Relaxed structures: Fm-3m Al(110) on P21/c La2Si2O7(011)

8 cells of Al(110) on 1 of La2Si2O7(011), with [1-10] along [100]; the film is strained by −0.8% and −3.6% in the plane and +2.2% along its normal. The learned potential PET-MAD placed the film on the substrate, for up to three pairs of terminations. DFT then relaxed up to 6 Å on each side of the interface, with the rest of the substrate held and the rest of the film rigid, and the same atoms of each slab alone.

The interface (Al72La24O84Si24), relaxed in r2SCAN+rVV10:
204
Lattice="5.4243 0 0 -0.0936 15.7818 0 0 0 48" pbc="T T F"
La 4.159 8.813 6.622
La 4.361 2.788 6.827
O 2.598 10.458 6.839
O 1.254 2.454 7.055
O -0.059 10.707 7.198
O 0.51 7.665 7.28
O 4.003 0.796 7.44
La 3.93 12.674 7.831
Si 1.398 10.665 7.932
O 2.923 4.249 8.026
O 0.158 4.462 8.097
O 3.037 7.548 8.146
Si 1.486 3.535 8.23
O 5.3 14.545 8.505
Si 1.482 7.847 8.571
O 1.75 12.05 8.663
Si 4.056 15.571 8.688
O 2.789 14.564 8.821
O 1.398 9.43 9.001
La 4.201 5.778 9.472
O 1.453 2.929 9.773
O 0.997 6.945 9.805
O 4.534 12.316 9.918
O 4.272 0.711 10.036
La 1.281 13.653 10.412
O 3.96 10.018 10.992
Si 1.524 3.777 11.159
O 2.748 4.847 11.158
O 3.736 7.356 11.245
Si 4.138 11.605 11.305
O 0.158 4.639 11.439
Si 4.211 0.273 11.586
O -0.082 15.005 11.936
Si 3.972 8.756 11.982
O 2.79 12.223 11.971
O 2.753 15.262 12.013
La 1.401 6.818 12.137
O -0.044 11.924 12.301
O 4.497 1.539 12.542
O 1.871 2.879 12.45
O 5.337 8.669 12.877
O 2.748 8.839 13.085
La 4.075 3.812 13.276
La 1.358 0.878 13.435
La 4.066 13.662 13.709
La 1.349 10.728 13.868
O 2.677 5.701 14.059
O 0.087 5.87 14.267
O 0.927 13.001 14.602
O 3.553 11.661 14.693
O 0.044 2.616 14.843
La 4.023 7.722 15.007
O 2.578 15.059 15.131
O 2.634 2.317 15.173
Si 1.452 5.784 15.162
O -0.011 15.317 15.208
Si 1.214 14.267 15.557
O 5.299 9.881 15.664
Si 1.278 2.92 15.855
O 1.738 7.153 15.962
Si 3.943 10.743 15.958
O 2.71 9.691 16.068
O 1.448 4.509 16.164
La 4.108 0.986 16.648
O 1.217 13.835 17.119
O 0.888 2.108 17.191
O 4.537 7.585 17.233
O 4.113 11.64 17.305
La 1.317 8.707 17.776
O 3.976 5.184 18.26
O 2.715 0.002 18.356
O 3.686 2.54 18.462
Si 1.388 14.732 18.466
Si 4.147 6.773 18.569
O 0.031 15.594 18.76
Si 4.117 11.208 18.867
O 5.342 10.158 19.216
Si 3.973 3.909 19.262
O 2.79 7.377 19.251
O 2.753 10.415 19.293
La 1.401 1.971 19.417
O 5.38 7.077 19.581
O 1.778 13.814 19.731
O 4.404 12.474 19.822
O 5.337 3.823 20.157
O 2.748 3.993 20.365
La 3.982 14.747 20.556
La 1.264 11.813 20.715
La 4.066 8.816 20.989
La 1.349 5.881 21.148
O 2.677 0.854 21.339
O 0.087 1.024 21.547
O 0.927 8.154 21.882
O 3.553 6.814 21.973
O -0.049 13.551 22.123
La 4.023 2.875 22.287
Si 1.447 0.949 22.418
O 2.578 10.213 22.411
O -0.002 10.467 22.473
O 2.538 13.279 22.462
Si 1.217 9.419 22.833
O 5.267 5.088 23.048
Si 1.189 13.893 23.134
O 1.702 2.353 23.15
O 2.693 4.84 23.331
Si 3.887 5.937 23.298
O 1.355 15.487 23.445
La 4.08 11.906 23.959
O 1.16 8.952 24.394
O 4.478 2.435 24.463
O 0.804 13.179 24.518
O 3.926 6.804 24.72
La 1.139 3.799 24.951
O 2.567 10.951 25.496
Si 1.298 9.963 25.679
O 0.044 10.974 25.841
O 3.601 13.476 25.837
Si 4.063 1.94 25.923
O 3.609 0.339 25.984
O 2.269 5.433 26.217
Si 3.743 6.023 26.174
O 5.04 5.117 26.324
O 2.703 2.615 26.464
La 1.441 12.739 26.65
Si 4.071 14.746 26.677
O 5.37 2.137 26.836
O 1.44 9.076 27.009
O 0.217 14.841 27.015
La 0.943 7.007 27.226
O 3.775 7.019 27.541
La 1.625 0.951 27.689
O 3.15 14.689 28.062
Al 3.618 6.953 29.409
Al 3.402 10.808 29.926
Al 3.325 14.647 29.854
Al 3.416 2.983 30.011
Al 0.689 10.804 29.961
Al 0.689 3.027 30.101
Al 0.867 6.83 30.237
Al 0.591 14.67 30.178
Al 2.071 0.908 31.307
Al 4.76 0.919 31.291
Al 4.747 4.965 31.342
Al 4.773 8.8 31.269
Al 2.106 8.859 31.328
Al 2.105 4.883 31.446
Al 2.007 12.767 31.371
Al 4.689 12.753 31.377
Al 0.698 2.898 32.825
Al 3.422 2.883 32.804
Al 3.412 6.889 32.782
Al 0.664 10.791 32.79
Al 3.383 10.797 32.793
Al 3.335 14.756 32.801
Al 0.703 6.879 32.877
Al 0.621 14.755 32.855
Al 2.058 0.944 34.218
Al 4.777 0.94 34.219
Al 2.045 4.879 34.232
Al 4.759 4.883 34.209
Al 2.026 8.845 34.218
Al 4.745 8.843 34.211
Al 1.989 12.766 34.215
Al 4.709 12.766 34.221
Al 0.69 2.913 35.687
Al 3.403 2.913 35.687
Al 0.667 6.859 35.687
Al 3.379 6.859 35.687
Al 0.644 10.804 35.687
Al 3.356 10.804 35.687
Al 0.62 14.75 35.687
Al 3.332 14.75 35.687
Al 2.059 0.94 37.147
Al 4.771 0.94 37.147
Al 2.035 4.885 37.147
Al 4.747 4.885 37.147
Al 2.012 8.831 37.147
Al 4.724 8.831 37.147
Al 1.988 12.776 37.147
Al 4.701 12.776 37.147
Al 0.692 2.914 38.549
Al 3.404 2.914 38.549
Al 0.668 6.86 38.549
Al 3.38 6.86 38.549
Al 0.645 10.805 38.549
Al 3.357 10.805 38.549
Al 0.621 14.751 38.549
Al 3.334 14.751 38.549
Al 2.059 0.941 40.024
Al 4.771 0.941 40.024
Al 2.036 4.886 40.024
Al 4.748 4.886 40.024
Al 2.013 8.832 40.024
Al 4.725 8.832 40.024
Al 1.989 12.777 40.024
Al 4.701 12.777 40.024
Al 0.691 2.915 41.397
Al 3.404 2.915 41.397
Al 0.668 6.86 41.397
Al 3.38 6.86 41.397
Al 0.644 10.806 41.397
Al 3.357 10.806 41.397
Al 0.621 14.751 41.397
Al 3.333 14.751 41.397

The strained slab of Fm-3m Al(110) alone (Al72), relaxed in r2SCAN+rVV10:
72
Lattice="5.4243 0 0 -0.0936 15.7818 0 0 0 25.6" pbc="T T F"
Al 0.665 2.922 7.117
Al 3.377 2.922 7.117
Al 0.642 6.868 7.117
Al 3.354 6.868 7.117
Al 0.618 10.813 7.117
Al 3.33 10.813 7.117
Al 0.595 14.759 7.117
Al 3.307 14.759 7.117
Al 2.033 0.95 8.471
Al 4.745 0.95 8.471
Al 2.01 4.895 8.471
Al 4.722 4.895 8.471
Al 1.986 8.84 8.471
Al 4.698 8.84 8.472
Al 1.963 12.786 8.471
Al 4.675 12.786 8.471
Al 0.665 2.922 9.926
Al 3.377 2.922 9.926
Al 0.641 6.868 9.926
Al 3.354 6.868 9.926
Al 0.618 10.813 9.926
Al 3.33 10.813 9.926
Al 0.595 14.758 9.926
Al 3.307 14.758 9.926
Al 2.033 0.949 11.319
Al 4.745 0.949 11.319
Al 2.009 4.895 11.319
Al 4.721 4.895 11.319
Al 1.986 8.84 11.319
Al 4.698 8.84 11.319
Al 1.962 12.786 11.319
Al 4.675 12.786 11.319
Al 0.664 2.922 12.797
Al 3.376 2.922 12.797
Al 0.641 6.868 12.797
Al 3.353 6.868 12.797
Al 0.617 10.813 12.797
Al 3.33 10.813 12.797
Al 0.594 14.759 12.797
Al 3.306 14.759 12.797
Al 2.033 0.949 14.257
Al 4.745 0.949 14.257
Al 2.009 4.894 14.257
Al 4.721 4.894 14.257
Al 1.986 8.84 14.257
Al 4.698 8.84 14.257
Al 1.962 12.785 14.257
Al 4.674 12.785 14.257
Al 0.666 2.923 15.659
Al 3.378 2.923 15.659
Al 0.642 6.869 15.659
Al 3.354 6.869 15.659
Al 0.619 10.814 15.659
Al 3.331 10.814 15.659
Al 0.595 14.76 15.659
Al 3.307 14.76 15.659
Al 2.033 0.95 17.134
Al 4.745 0.95 17.134
Al 2.01 4.895 17.134
Al 4.722 4.895 17.134
Al 1.986 8.841 17.134
Al 4.698 8.841 17.134
Al 1.963 12.786 17.134
Al 4.675 12.786 17.134
Al 0.665 2.924 18.507
Al 3.377 2.924 18.507
Al 0.642 6.869 18.507
Al 3.354 6.869 18.507
Al 0.618 10.815 18.507
Al 3.331 10.815 18.507
Al 0.595 14.76 18.507
Al 3.307 14.76 18.507
